Relaxed crystal structures

Sc2SiO5 (C2/c), relaxed in r2SCAN+rVV10:
{"group": "C2/c", "cell": {"a": 13.672, "b": 6.409, "c": 9.9, "beta": 121.19}, "sites": [["Sc", "8f", 0.0435, 0.245, 0.4833], ["Sc", "8f", 0.1403, 0.1194, 0.8431], ["Si", "8f", 0.1818, 0.4027, 0.3092], ["O", "8f", 0.0147, 0.097, 0.8941], ["O", "8f", 0.0822, 0.4755, 0.1341], ["O", "8f", 0.1276, 0.2035, 0.3501], ["O", "8f", 0.2011, 0.1555, 0.686], ["O", "8f", 0.2023, 0.4182, 0.9364]]}
